Relaxed structures: amorphous SiO2/HfO2 with an oxide layer of 75% La and 25% Be

Each slab has the added oxide between SiO2 below and HfO2 above. Learned potentials melted, quenched and relaxed it. DFT then relaxed only its middle, for up to 12 steps.

A slab (Be2Hf24La6O107Si24), relaxed in r2SCAN:
163
Lattice="10.5 0 0 0 10.5 0 0 0 29" pbc="T T F"
O 6.786 10.088 5.287
O 1.712 0.873 5.416
O 9.535 0.22 5.492
O 4.285 0.281 5.481
O 4.627 8.132 5.547
O 7.779 2.079 5.847
O 3.583 2.873 5.839
O 4.343 5.45 5.794
O 2.183 6.984 5.862
Si 5.308 9.598 5.898
Si 8.001 0.454 6.025
Si 3.167 1.306 6.048
Si 0.483 0.132 6.227
O 9.868 6.897 6.172
Si 3.774 6.914 6.258
O 8.024 4.979 6.438
O 0.832 9.074 6.501
Si 4.42 4.039 6.622
Si 0.841 7.464 6.65
Si 7.532 3.424 6.77
O 5.934 3.531 6.829
Si 8.569 6.41 7.061
O 0.355 3.7 7.247
O 7.524 7.674 7.303
O 5.565 9.463 7.495
O 7.997 10.326 7.554
O 0.487 0.898 7.674
O 3.092 1.121 7.653
O 3.866 6.94 7.903
O 8.294 2.97 8.122
O 3.903 4.361 8.136
Si 7.041 9.083 8.057
O 1.005 6.893 8.174
Si 9.856 3.418 8.349
Si 1.804 0.98 8.619
O 9.058 6.115 8.571
Si 3.947 5.738 9.009
O 1.914 9.805 9.024
Si 1.227 8.338 9.299
O 6.991 8.88 9.623
O 1.619 2.069 9.718
O 5.317 6.067 9.809
O 9.887 4.007 9.869
O 10.243 8.741 9.908
Si 9.019 5.396 10.023
O 2.894 5.428 10.225
O 7.527 5.049 10.5
O 2.101 7.797 10.563
Si 6.256 5.858 11.093
O 9.621 6.257 11.233
Si 6.967 8.871 11.217
Si 2.631 6.523 11.414
Si 10.004 9.405 11.386
O 6.747 7.311 11.706
O 8.399 9.437 11.713
O 0.322 0.214 11.801
La 2.05 2.458 11.827
O 5.764 9.792 11.764
O 5.696 4.923 12.278
O 3.906 6.794 12.307
O 3.601 0.893 12.401
O 1.416 5.95 12.36
O 0.079 8.281 12.493
Si 10.455 6.649 12.553
Si 4.705 10.337 12.883
Be 4.55 7.685 13.345
O 3.351 3.996 13.437
O 3.84 9.071 13.42
Si 4.957 4.21 13.531
O 5.742 2.784 13.602
La 1.467 9.939 13.849
O 1.048 2.816 13.898
O 9.821 6.287 13.982
O 5.644 0.287 14.166
Be 1.964 4.043 14.268
O 5.579 7.639 14.513
Si 5.943 1.746 14.822
O 5.332 4.965 14.919
La 7.623 6.853 15.121
O 1.816 7.94 15.115
O 10.086 0.359 15.174
O 2.907 0.11 15.43
O 1.428 4.936 15.363
La 9.779 2.851 15.475
O 7.377 1.865 15.594
Hf 0.617 6.64 15.836
O 9.529 8.269 15.897
La 4.146 8.833 16.037
O 4.982 2.029 16.101
O 8.837 5.09 16.239
Si 9.753 9.829 16.376
Hf 4.741 5.084 16.803
La 2.755 1.603 17.021
O 3.505 6.674 17.062
O 6.311 6.385 17.218
O 0.626 2.673 17.34
O 8.441 10.271 17.261
O 0.577 9.95 17.358
Hf 6.575 1.807 17.608
O 3.345 3.847 17.566
O 5.693 10.297 17.584
O 6.182 3.795 17.665
O 0.89 6.728 17.929
O 8.535 2.74 18.009
Hf 8.04 4.722 18.062
O 3.058 10.176 18.446
O 8.387 6.834 18.509
O 4.626 1.842 18.999
Hf 2.894 6.76 18.986
Hf 10.433 2.798 19.137
O 4.613 5.489 19.165
Hf 6.27 6.884 19.186
O 4.551 8.103 19.174
Hf 1.111 10.126 19.224
Hf 8.388 10.099 19.245
O 9.777 4.732 19.282
Hf 4.876 10.2 19.343
O 9.898 0.906 19.487
Hf 3.851 3.649 19.461
Hf 10.075 6.796 19.46
O 6.963 1.046 19.618
O 9.909 8.806 19.603
O 1.75 1.697 19.724
O 2.132 4.946 19.814
O 6.943 8.715 19.827
O 7.024 5.124 19.851
O 1.844 8.293 19.858
O 3.266 3.238 21.423
O 8.517 3.234 21.419
O 3.267 6.737 21.422
O 8.516 6.733 21.42
O 3.266 10.235 21.422
O 8.516 10.233 21.42
O 0.738 3.234 21.618
O 5.989 3.233 21.617
O 0.738 6.736 21.617
O 5.987 6.733 21.615
O 0.738 10.236 21.617
O 5.987 10.234 21.615
Hf 1.85 1.485 21.906
Hf 7.101 1.484 21.902
Hf 1.851 4.987 21.906
Hf 7.102 4.984 21.902
Hf 1.852 8.486 21.905
Hf 7.101 8.484 21.902
Hf 4.516 3.234 23.007
Hf 9.764 3.233 23.006
Hf 4.514 6.733 23.006
Hf 9.763 6.733 23.005
Hf 4.515 10.233 23.007
Hf 9.765 10.233 23.006
O 0.409 1.483 23.43
O 3.217 1.487 23.38
O 5.659 1.484 23.428
O 8.466 1.487 23.377
O 0.408 4.984 23.428
O 3.217 4.99 23.382
O 5.659 4.983 23.428
O 8.467 4.986 23.378
O 0.409 8.484 23.43
O 3.218 8.487 23.381
O 5.66 8.483 23.426
O 8.467 8.485 23.378

A slab (Be2Hf24La6O107Si24), relaxed in r2SCAN:
163
Lattice="10.5 0 0 0 10.5 0 0 0 29" pbc="T T F"
O 10.209 9.089 5.328
O 7.659 10.104 5.318
O 9.969 1.146 5.415
O 5.818 1.536 5.433
O 5.078 9.391 5.393
O 4.571 6.675 5.509
O 2.568 8.235 5.528
O 1.618 2.688 5.678
Si 9.177 10.267 5.848
Si 6.171 0 5.894
O 4.926 4.071 5.88
O 2.42 5.132 5.919
Si 4.148 8.184 5.982
Si 1.2 8.951 6.042
O 7.561 3.459 6.067
O 1.77 10.483 6.054
Si 0.911 1.338 6.184
Si 6.017 2.934 6.272
Si 4.015 5.354 6.297
Si 1.333 4.062 6.513
O 10.188 4.301 6.52
Si 8.727 3.839 7.157
O 0.701 8.116 7.346
O 6.209 0.022 7.524
O 9.097 10.41 7.488
O 4.386 8.223 7.605
O 0.667 1.459 7.784
O 5.759 2.565 7.843
O 4.184 5.686 7.906
O 1.819 3.884 8.034
O 8.077 5.046 8.018
O 8.884 2.545 8.13
Si 9.695 1.157 8.374
Si 5.887 1.155 8.634
Si 4.749 7.035 8.665
O 6.361 6.863 8.875
Si 0.97 7.788 8.881
O 1.622 6.324 9.077
O 4.455 0.274 9.192
O 2.098 9.023 9.193
Si 7.309 5.614 9.337
Si 1.599 4.727 9.41
O 10.215 8.017 9.838
Si 3.578 9.469 9.767
O 9.745 0.756 9.916
O 6.738 1.362 9.957
O 0.159 4.323 9.963
O 4.22 7.883 9.969
O 6.229 4.705 10.199
O 8.547 5.762 10.364
O 2.682 4.359 10.552
O 8.529 3.174 10.677
Si 9.42 4.517 10.973
Si 7.429 2.132 11.182
O 3.353 9.824 11.349
Si 9.894 8.155 11.435
Si 9.752 0.653 11.532
O 8.379 7.919 11.736
Si 6.072 4.58 11.825
O 10.327 9.684 11.895
O 8.231 1.012 12.056
O 6.482 2.999 12.187
Si 3.014 4.275 12.15
O 0.429 7.19 12.235
Be 3.83 8.542 12.158
O 0.204 1.654 12.342
O 4.554 4.766 12.281
O 9.74 4.596 12.514
O 5.258 8.315 12.508
O 6.941 5.611 12.701
Be 7.538 7.102 12.663
O 2.792 2.865 12.862
La 2.175 0.675 12.965
O 2.216 5.418 13.011
O 2.715 8.117 13.171
Si 1.614 6.92 13.286
Si 5.939 8.755 13.879
La 9.056 3.022 14.02
O 7.256 7.797 14.029
O 6.204 10.334 14.059
O 1.323 6.856 14.875
O 1.171 10.345 14.922
O 5.065 8.261 15.209
La 6.32 5.968 15.266
O 8.84 1.138 15.623
O 10.461 3.951 15.636
O 7.818 4.196 15.598
O 4.54 4.3 15.842
La 2.085 4.791 15.845
La 2.806 8.562 15.81
O 3.859 0.322 16.192
La 6.315 0.314 16.182
Hf 10.453 0.376 16.357
O 8.554 6.745 16.444
Hf 9.177 4.847 16.941
O 3.141 6.555 17.154
O 0.981 1.741 17.448
Hf 5.081 3.715 17.612
O 6.328 5.446 17.595
O 9.571 9.535 17.578
O 0.57 5.594 17.711
O 6.794 9.066 17.728
O 1.633 9.684 17.745
O 6.562 2.297 17.776
Hf 2.984 0.826 17.875
O 3.345 2.791 17.914
Hf 8.434 7.908 18.032
O 9.423 3.329 18.527
O 8.652 5.871 18.861
O 4.437 10.492 18.884
Hf 3.294 6.344 19.06
Hf 7.849 2.219 19.314
Hf 0.636 2.475 19.333
O 4.556 4.806 19.293
O 4.793 7.505 19.403
Hf 0.337 9.739 19.355
O 9.682 0.963 19.525
Hf 6.434 5.837 19.51
O 9.897 7.967 19.51
Hf 5.831 9.346 19.51
Hf 0.087 6.035 19.567
O 1.781 0.759 19.886
O 1.442 4.284 19.925
O 1.792 7.368 19.935
O 7.235 7.708 19.934
O 7.065 0.482 19.977
O 7.155 3.99 20.013
O 0.542 2.378 21.608
O 5.792 2.381 21.612
O 0.547 5.881 21.611
O 5.795 5.879 21.611
O 0.545 9.383 21.611
O 5.795 9.382 21.613
O 3.07 2.38 21.81
O 8.321 2.379 21.808
O 3.074 5.878 21.809
O 8.323 5.88 21.806
O 3.073 9.38 21.809
O 8.322 9.38 21.815
Hf 1.96 0.629 22.094
Hf 7.21 0.63 22.098
Hf 1.96 4.13 22.095
Hf 7.209 4.13 22.095
Hf 1.962 7.63 22.095
Hf 7.211 7.629 22.097
Hf 4.545 2.379 23.199
Hf 9.797 2.378 23.196
Hf 4.548 5.878 23.198
Hf 9.796 5.878 23.196
Hf 4.547 9.38 23.198
Hf 9.8 9.379 23.199
O 0.595 0.63 23.568
O 3.402 0.63 23.621
O 5.843 0.631 23.57
O 8.653 0.631 23.623
O 0.592 4.129 23.566
O 3.401 4.13 23.624
O 5.843 4.128 23.568
O 8.651 4.13 23.619
O 0.594 7.631 23.567
O 3.403 7.63 23.62
O 5.844 7.628 23.569
O 8.653 7.627 23.623

A slab (Be2Hf24La6O107Si24), relaxed in r2SCAN:
163
Lattice="10.5 0 0 0 10.5 0 0 0 30" pbc="T T F"
O 7.376 3.233 5.42
O 6.539 0.26 5.829
Si 7.037 1.801 6.206
O 9.09 5.178 6.321
O 6.461 5.6 6.375
Si 7.638 4.477 6.462
O 8.537 1.467 6.734
O 4.227 7.091 6.834
O 10.352 9.984 6.79
O 5.668 2.308 6.946
O 6.605 8.215 6.893
O 0.634 2.072 7.014
O 10.481 7.232 7.049
Si 6.073 9.755 7.045
Si 5.798 6.813 7.204
O 4.453 9.65 7.182
Si 9.944 0.983 7.32
O 2.06 8.692 7.316
O 3.15 3.108 7.411
O 0.946 4.693 7.422
Si 10.15 5.696 7.446
Si 0.469 8.68 7.566
Si 3.575 8.362 7.652
Si 1.544 3.213 7.752
O 7.687 3.846 7.959
Si 4.573 2.698 8.071
O 6.627 10.364 8.461
O 5.784 6.479 8.811
O 9.738 0.863 8.921
O 9.519 5.755 8.939
O 4.537 1.378 9.027
O 5.279 3.87 8.986
O 0.088 8.867 9.148
O 3.736 7.984 9.241
O 1.504 2.949 9.339
Si 6.876 3.673 9.344
Si 5.978 0.838 9.593
O 6.989 2.082 9.77
Si 4.865 7.071 10.021
Si 10.382 10.298 9.997
Si 9.184 4.931 10.32
O 7.573 4.688 10.363
O 1.001 0.87 10.549
O 9.8 3.415 10.473
Si 0.672 2.538 10.662
O 4.367 5.83 10.904
O 5.5 0.205 11.012
O 5.652 8.115 10.993
O 9.694 9.933 11.426
O 9.56 5.924 11.497
La 3.573 2.197 11.662
O 5.497 3.467 11.73
O 1.457 2.902 11.975
Si 5.258 9.352 11.964
Si 4.989 4.94 12.173
O 0.464 7.947 12.435
O 3.707 9.218 12.479
Si 10.412 6.461 12.763
Si 10.477 9.438 12.81
O 3.571 4.342 12.862
O 1.197 5.529 12.908
O 5.927 5.877 13.041
O 6.24 9.516 13.215
O 1.36 10.27 13.241
O 3.829 0.969 13.601
Si 2.954 10.09 13.693
Si 2.388 4.963 13.802
O 9.431 6.505 14.019
O 9.511 9.527 14.088
La 7.088 7.444 14.193
O 3.206 6.193 14.473
La 6.354 1.139 14.557
O 1.882 3.945 14.931
O 8.674 1.639 15.205
O 2.895 9.566 15.225
O 8.797 4.395 15.543
Be 9.406 5.949 15.503
O 5.507 4.942 15.721
Si 4.275 6.048 15.687
O 4.986 7.492 15.695
La 10.485 10.442 15.97
O 8.027 6.711 16.12
O 5.332 2.188 16.21
Si 8.914 2.903 16.187
O 6.122 10.04 16.223
O 0.187 5.962 16.503
Hf 4.384 9.241 16.726
Hf 1.345 4.275 16.84
O 10.402 2.728 16.89
O 3.329 5.387 16.891
Hf 7.347 5.133 17.066
O 7.692 3.065 17.279
Hf 4.57 3.629 17.264
O 9.854 8.572 17.385
O 8.942 0.437 17.734
O 2.689 2.92 17.668
O 3.952 0.293 17.982
Be 8.748 9.403 18.013
La 6.445 0.872 18.337
O 5.754 5.052 18.273
O 4.629 8.193 18.31
Hf 0.005 6.863 18.4
O 8.632 5.588 18.632
O 1.075 0.131 18.686
O 1.125 5.122 18.731
O 5.014 2.6 18.974
O 7.62 9.269 19.035
O 1.639 7.834 19.11
Hf 2.733 1.37 19.162
Hf 9.879 1.338 19.314
O 0.896 2.493 19.664
O 8.484 2.635 19.831
La 4.692 6.605 19.77
O 9.856 7.843 20.215
Hf 8.242 4.486 20.312
Hf 1.136 9.303 20.308
Hf 1.475 4.23 20.511
O 3.138 2.771 20.679
O 6.797 6.991 20.7
Hf 8.068 8.406 20.707
O 2.699 0.015 20.791
O 9.929 0.044 20.841
O 6.218 1.018 20.874
O 6.325 4.405 20.88
Hf 5.158 2.734 20.961
O 10.055 5.08 20.982
O 2.922 5.507 20.979
O 1.189 4.107 22.583
O 4.683 4.108 22.582
O 8.186 4.112 22.577
O 1.183 9.358 22.58
O 4.692 9.36 22.578
O 8.182 9.361 22.58
O 1.185 1.383 22.78
O 4.688 1.383 22.773
O 8.186 1.388 22.765
O 1.188 6.633 22.775
O 4.686 6.635 22.771
O 8.185 6.636 22.773
Hf 2.935 0.271 23.063
Hf 6.438 0.268 23.062
Hf 9.933 0.271 23.064
Hf 2.936 5.518 23.068
Hf 6.435 5.52 23.063
Hf 9.935 5.522 23.063
Hf 1.185 2.856 24.167
Hf 4.688 2.853 24.165
Hf 8.185 2.855 24.159
Hf 1.186 8.105 24.163
Hf 4.687 8.104 24.163
Hf 8.185 8.105 24.164
O 2.935 4.146 24.541
O 6.434 4.145 24.533
O 9.934 4.148 24.534
O 2.936 9.398 24.532
O 6.435 9.397 24.538
O 9.93 9.398 24.535
O 2.937 1.705 24.591
O 6.44 1.704 24.588
O 9.931 1.707 24.59
O 2.937 6.957 24.591
O 6.434 6.954 24.59
O 9.935 6.956 24.589

A slab (Be2Hf24La6O107Si24), relaxed in r2SCAN:
163
Lattice="10.5 0 0 0 10.5 0 0 0 29" pbc="T T F"
O 6.931 1.698 5.192
O 6.355 4.455 5.422
O 7.755 9.486 5.416
O 8.863 3.273 5.541
O 6.727 7.056 5.691
Si 7.271 3.165 5.836
O 9.401 7.14 5.779
Si 6.895 0.259 5.994
O 0.881 2.665 6.029
O 5.298 10.439 5.996
O 4.234 6.1 6.106
Si 8.002 7.991 6.078
Si 5.842 5.8 6.237
O 1.516 6.285 6.245
O 3.029 1.208 6.614
O 3.01 3.944 6.636
Si 10.006 3.238 6.678
Si 2.876 5.554 6.83
Si 10.464 6.344 6.785
Si 2.219 2.569 6.948
O 10.113 4.796 7.124
Si 4.367 0.51 7.199
O 7.133 3.147 7.449
O 7.339 0.576 7.552
O 8.03 8.326 7.662
O 6.109 5.636 7.824
O 9.803 2.257 7.997
O 5.075 1.674 8.102
O 10.271 7.116 8.209
O 4.183 9.731 8.161
Si 6.678 1.872 8.319
O 2.779 5.827 8.43
O 1.797 2.549 8.528
Si 8.895 7.682 8.867
La 1.289 0.415 9.303
Si 6.328 6.179 9.311
O 5.195 7.369 9.409
Si 10.124 3.222 9.491
Si 4.357 8.781 9.481
O 0.647 4.508 9.589
O 7.837 6.734 9.613
Si 2.207 4.946 9.743
O 2.762 8.483 9.805
O 6.897 2.195 9.873
O 8.729 3.949 9.926
O 9.458 8.859 9.861
O 3.168 3.784 10.304
O 6.243 4.899 10.325
O 2.928 1.057 10.505
O 10.467 2.008 10.477
Si 7.312 3.599 10.638
O 5.042 9.511 10.748
O 2.304 6.071 10.92
Si 2.296 7.635 11.151
Si 3.048 2.472 11.314
Si 9.997 9.018 11.419
O 0.797 8.052 11.518
O 0.144 10.486 11.558
O 1.666 2.503 12.182
O 4.381 2.617 12.18
O 7.226 3.498 12.218
O 3.473 7.986 12.228
Si 0.292 1.576 12.292
Si 4.886 8.88 12.26
O 8.781 8.637 12.373
O 6.151 7.876 12.536
O 9.433 2.238 12.822
La 5.508 5.158 13.13
O 7.938 6.204 13.319
Si 7.682 7.793 13.258
O 4.62 9.958 13.38
Be 4.745 2.376 13.641
O 0.804 0.806 13.787
Hf 7.817 2.446 14.035
O 3.363 4.818 14.138
O 5.8 3.232 14.261
O 6.749 0.782 14.402
O 1.306 7.705 14.374
Be 5.205 0.299 14.589
O 4.049 1.526 14.716
La 2.611 9.595 14.678
O 7.811 8.312 14.787
Hf 2.303 6.171 15.045
O 4.031 7.493 14.995
O 9.105 1.205 15.288
Si 0.238 1.261 15.272
O 8.163 3.894 15.493
La 9.121 6.236 15.462
O 5.745 5.527 15.559
O 0.867 2.617 15.822
O 0.728 5.291 15.886
O 4.993 9.912 15.955
O 0.84 10.464 16.139
La 4.254 3.346 16.175
Si 4.799 6.659 16.163
La 7.551 10.115 16.284
O 3.417 5.983 16.86
O 6.27 2.284 17.256
O 5.545 7.529 17.326
O 9.8 7.816 17.303
Hf 0.62 3.962 17.423
Hf 7.791 3.65 17.465
O 2.533 8.565 17.515
O 9.56 2.649 17.656
O 2.49 3.289 17.746
O 9.222 5.203 17.747
Hf 0.584 9.363 17.837
Hf 4.486 9.402 17.803
O 9.238 10.358 18.087
O 3.878 0.737 18.25
O 6.622 4.974 18.347
O 6.267 10.173 18.5
O 1.04 5.62 18.748
O 1.075 0.429 19.034
Hf 9.669 6.742 19.013
Hf 2.671 6.771 18.986
Hf 5.888 1.523 19.092
Hf 9.702 1.424 19.19
Hf 2.537 1.917 19.169
Hf 5.927 6.58 19.19
O 4.163 5.649 19.404
O 7.759 2.426 19.501
O 7.824 7.494 19.538
O 0.702 2.879 19.619
O 0.737 8.08 19.559
O 4.304 8.208 19.571
O 4.357 2.72 19.695
O 2.54 1.561 21.259
O 6.042 1.562 21.258
O 9.538 1.555 21.256
O 2.534 6.81 21.257
O 6.04 6.812 21.254
O 9.543 6.805 21.255
O 2.54 4.086 21.447
O 6.039 4.088 21.445
O 2.54 9.336 21.448
O 6.039 9.338 21.446
O 9.541 9.333 21.447
O 9.54 4.081 21.451
Hf 0.79 2.967 21.739
Hf 4.29 2.971 21.74
Hf 7.788 2.968 21.741
Hf 0.789 8.216 21.741
Hf 4.288 8.222 21.737
Hf 7.789 8.22 21.735
Hf 2.54 0.303 22.84
Hf 6.041 0.304 22.839
Hf 9.54 0.302 22.839
Hf 2.539 5.554 22.838
Hf 6.04 5.555 22.836
Hf 9.54 5.553 22.839
O 0.787 1.593 23.211
O 4.29 1.596 23.21
O 7.79 1.595 23.215
O 0.787 6.844 23.215
O 4.288 6.846 23.207
O 7.789 6.846 23.207
O 0.791 4.402 23.265
O 4.29 4.405 23.265
O 7.787 4.405 23.265
O 0.79 9.652 23.267
O 4.291 9.654 23.267
O 7.789 9.653 23.262

A slab (Be2Hf24La6O107Si24), relaxed in r2SCAN:
163
Lattice="10.5 0 0 0 10.5 0 0 0 29" pbc="T T F"
O 0.493 5.216 5.163
O 2.573 7.153 5.351
O 10.473 7.84 5.606
O 10.097 2.412 5.767
Si 1.056 6.641 5.789
O 5.292 7.533 5.871
O 3.752 9.564 5.903
O 7.954 8.522 6.016
Si 0.107 3.94 6.155
O 7.368 5.939 6.231
Si 3.743 7.962 6.203
O 5.491 1.182 6.37
Si 6.806 7.455 6.487
O 10.063 10.273 6.493
O 2.925 1.389 6.642
Si 9.496 8.738 6.559
Si 4.159 0.345 6.795
O 8.011 1.134 6.903
Si 9.605 1.288 6.875
O 1.523 3.655 6.859
O 6.892 3.44 7.024
O 9.396 4.462 7.093
Si 6.64 1.864 7.301
Si 7.82 4.749 7.256
O 1.114 6.364 7.381
Si 2.595 2.684 7.533
O 3.295 7.754 7.768
O 3.906 3.559 7.852
O 6.683 7.696 8.098
O 9.544 8.254 8.12
O 5.128 5.672 8.32
O 4.412 10.347 8.332
O 10.08 1.79 8.369
Si 2.109 6.927 8.513
O 7.615 5.301 8.775
O 6.284 1.548 8.866
O 2.072 2.208 8.969
Si 4.027 4.717 8.973
Si 6.416 6.373 8.983
O 2.69 5.619 9.263
O 1.331 7.974 9.44
Si 5.326 0.404 9.537
Si 10.212 7.855 9.541
Si 0.575 2.168 9.586
O 9.975 6.317 10.014
O 6.157 9.683 10.205
O 0.154 3.587 10.281
O 4.492 4.163 10.396
O 6.162 6.981 10.46
O 4.315 0.998 10.646
O 9.766 9.011 10.618
O 0.571 0.975 10.717
Si 10.37 5.058 11.014
Si 5.716 8.406 11.139
O 4.058 8.363 11.183
Si 0.169 10.058 11.487
O 9.016 4.875 11.899
O 1.511 9.223 11.881
O 1.093 5.425 11.993
Si 4.181 1.175 12.245
La 4.222 4.797 12.423
Si 3.031 8.86 12.353
O 3.21 2.423 12.593
O 6.403 5.265 12.614
O 6.326 8.596 12.602
O 5.744 1.331 12.74
O 9.931 0.094 12.813
O 3.572 10.306 12.92
Si 7.832 4.679 12.982
O 7.709 3.036 13.184
La 0.974 2.067 13.447
O 2.962 7.684 13.462
Si 6.396 2.338 13.842
La 7.807 9.789 13.84
La 0.599 6.533 14.074
O 5.26 3.413 14.295
O 8.41 5.208 14.431
O 9.086 7.907 14.385
O 0.44 3.979 14.473
O 6.834 1.469 15.12
O 1.551 1.278 15.438
O 4.154 1.294 15.386
Be 4.765 2.66 15.605
La 4.164 7.564 15.646
O 6.088 6.083 15.832
O 2.203 6.328 15.8
Hf 8.044 6.938 15.802
O 6.966 8.831 15.809
Hf 9.538 4.005 15.881
Si 2.885 0.599 16.034
O 9.029 2.119 16.194
O 2.672 9.473 16.241
O 9.987 6.04 16.276
Be 6.29 4.685 16.384
O 5.424 3.396 16.831
O 7.703 4.294 16.917
Hf 7.271 2.225 17.121
Hf 1.332 5.858 17.568
O 3 0.971 17.656
O 0.03 3.998 17.722
O 2.517 4.127 17.687
O 8.188 7.626 17.694
O 5.144 8.145 17.666
O 6.117 0.626 17.771
O 0.527 7.845 17.908
Hf 6.802 9.206 17.857
O 0.43 0.683 18.006
Hf 1.583 9.517 18.204
Hf 1.622 2.459 18.319
O 2.973 6.661 18.516
O 8.381 2.345 18.908
La 4.42 4.266 19.099
O 8.392 9.633 19.135
Hf 9.484 7.593 19.304
Hf 4.505 0.79 19.358
Hf 9.366 4.263 19.445
Hf 4.326 7.756 19.448
O 3.118 9.512 19.416
Hf 9.534 0.722 19.466
O 8.379 5.897 19.566
O 3.034 2.308 19.666
O 0.378 5.857 19.659
O 5.658 2.354 19.838
O 5.673 9.478 19.819
O 0.301 2.518 19.901
O 5.47 6.146 19.884
O 0.342 9.463 19.898
O 4.444 0.726 21.51
O 9.695 0.723 21.506
O 4.444 4.229 21.512
O 9.696 4.224 21.502
O 4.443 7.725 21.513
O 9.693 7.723 21.503
O 1.724 0.722 21.71
O 6.974 0.722 21.696
O 1.725 4.221 21.706
O 6.974 4.222 21.698
O 1.724 7.724 21.708
O 6.971 7.72 21.704
Hf 0.611 2.472 21.991
Hf 5.859 2.471 21.988
Hf 0.612 5.972 21.988
Hf 5.857 5.97 21.995
Hf 0.61 9.471 21.991
Hf 5.859 9.472 21.99
Hf 3.198 0.722 23.098
Hf 8.445 0.72 23.088
Hf 3.197 4.222 23.099
Hf 8.447 4.219 23.087
Hf 3.197 7.722 23.1
Hf 8.448 7.718 23.089
O 2.051 2.472 23.523
O 4.494 2.475 23.464
O 7.301 2.47 23.511
O 9.742 2.474 23.462
O 2.051 5.973 23.519
O 4.494 5.973 23.474
O 7.302 5.968 23.517
O 9.743 5.969 23.459
O 2.053 9.473 23.523
O 4.496 9.474 23.468
O 7.302 9.473 23.512
O 9.743 9.468 23.462

A slab (Be2Hf24La6O107Si24), relaxed in r2SCAN:
163
Lattice="10.5 0 0 0 10.5 0 0 0 29" pbc="T T F"
O 1.396 0.926 5.275
O 4.021 1.155 5.316
O 2.792 8.955 5.322
O 6.609 2.054 5.47
O 0.823 3.657 5.58
Si 2.76 0.124 5.735
O 9.337 1.757 5.722
O 4.731 3.863 5.845
O 4.261 6.503 5.772
Si 0.438 2.083 5.965
Si 5.057 2.26 6.003
O 1.676 6.366 6.169
Si 2.963 7.455 6.152
O 9.622 5.495 6.381
Si 7.914 2.068 6.475
Si 0.707 5.04 6.519
Si 5.08 5.308 6.57
O 6.716 5.609 6.583
O 8.079 3.522 7.179
Si 8.201 5.135 7.152
O 2.84 0.066 7.354
O 0.707 1.94 7.547
O 5.08 1.998 7.616
O 3.342 8.028 7.629
O 7.493 1.018 7.666
O 5.368 9.921 7.929
O 1.086 4.467 8.031
O 4.499 5.243 8.099
Si 3.788 9.513 8.123
Si 6.01 0.874 8.345
O 8.447 5.785 8.609
Si 0.792 3.009 8.75
O 2.476 3.074 9.273
Si 3.706 4.251 9.384
O 9.833 7.819 9.642
O 3.639 9.73 9.718
O 10.112 3.011 9.824
Si 8.554 6.9 9.78
O 5.86 0.892 9.917
O 7.143 7.777 9.905
O 4.981 3.493 10.137
O 3.014 5.307 10.436
Be 0.451 8.381 10.482
O 4.607 7.22 10.579
O 7.566 3.252 10.707
Si 4.713 10.492 10.68
O 1.792 7.68 10.868
Si 9.071 2.753 11.046
Si 5.998 7.868 11.044
Si 3.122 6.791 11.13
O 8.601 6.027 11.175
Si 6.042 3.103 11.314
O 3.812 1.084 11.411
O 9.128 1.197 11.477
O 5.557 9.383 11.515
O 0.194 9.558 11.518
O 1.18 1.503 11.886
Si 10.401 0.483 12.231
O 6.228 1.664 12.176
O 9.567 3.549 12.414
O 6.624 7.156 12.387
Si 2.659 1.258 12.506
O 5.66 4.081 12.565
Si 8.125 6.481 12.654
O 3.167 6.877 12.761
O 3.069 2.58 13.38
O 9.331 7.237 13.407
La 1.147 8.351 13.406
O 2.67 10.409 13.4
O 7.877 5.132 13.625
Si 6.634 1.216 13.671
O 10.326 0.3 13.829
Si 8.664 3.713 13.771
O 7.219 10.24 13.963
O 7.8 2.351 14.098
La 1.493 4.279 14.237
Hf 4.799 3.517 14.251
O 5.312 1.468 14.59
La 4.664 7.131 14.626
O 3.635 5.03 14.715
O 7.034 7.499 14.845
O 9.681 3.869 15.014
O 1.021 6.436 14.989
Si 7.229 9.089 15.177
O 2.643 8.568 15.367
La 3.296 0.423 15.587
O 5.94 3.866 15.789
La 9.041 6.434 15.757
O 8.705 9.138 15.839
O 5.779 9.332 15.926
O 2.265 2.722 15.963
La 9.451 1.421 16.138
Hf 1.935 7.22 16.732
O 4.149 7.196 17.163
O 0.096 7.785 17.169
O 1.009 5.329 17.357
O 0.202 0.059 17.506
O 7.412 5.519 17.532
O 7.95 0.285 17.603
O 3.962 10.197 17.648
Hf 2.07 3.622 17.759
Hf 6.143 3.879 17.768
O 3.988 4.479 17.808
O 0.148 2.755 17.941
Hf 5.415 8.759 17.941
O 7.932 2.9 17.967
O 7.357 8.15 17.951
Hf 9.206 9.074 18.001
O 5.576 2.109 18.8
Be 9.327 3.28 18.817
O 2.198 7.182 18.838
O 2.437 2.062 18.945
Hf 3.916 6.012 19.14
Hf 7.49 1.241 19.245
Hf 3.955 0.801 19.308
Hf 0.538 1.026 19.265
Hf 0.423 6.128 19.257
Hf 7.384 6.487 19.258
O 9.295 7.341 19.332
O 5.469 7.353 19.419
O 9.409 4.716 19.573
O 5.873 4.874 19.624
O 5.763 10.094 19.601
O 2.166 4.775 19.701
O 9.344 10.05 19.731
O 9.275 2.05 19.821
O 2.216 10.216 19.775
O 0.509 0.717 21.338
O 4.019 0.717 21.34
O 7.509 0.718 21.341
O 0.514 5.968 21.338
O 4.017 5.966 21.34
O 7.511 5.968 21.34
O 0.514 3.437 21.527
O 4.016 3.436 21.529
O 7.518 3.438 21.531
O 0.509 8.688 21.542
O 4.013 8.688 21.539
O 7.508 8.687 21.54
Hf 2.265 4.551 21.816
Hf 5.766 4.554 21.816
Hf 9.265 4.552 21.818
Hf 2.261 9.799 21.823
Hf 5.761 9.804 21.828
Hf 9.258 9.8 21.825
Hf 0.512 1.964 22.922
Hf 4.013 1.965 22.923
Hf 7.513 1.966 22.925
Hf 0.51 7.211 22.928
Hf 4.012 7.212 22.928
Hf 7.508 7.212 22.929
O 2.262 0.665 23.295
O 5.762 0.669 23.304
O 9.259 0.666 23.297
O 2.262 3.107 23.341
O 5.764 3.112 23.343
O 9.266 3.11 23.347
O 2.261 5.912 23.294
O 5.762 5.914 23.298
O 9.262 5.914 23.296
O 2.261 8.355 23.351
O 5.759 8.359 23.357
O 9.257 8.356 23.352
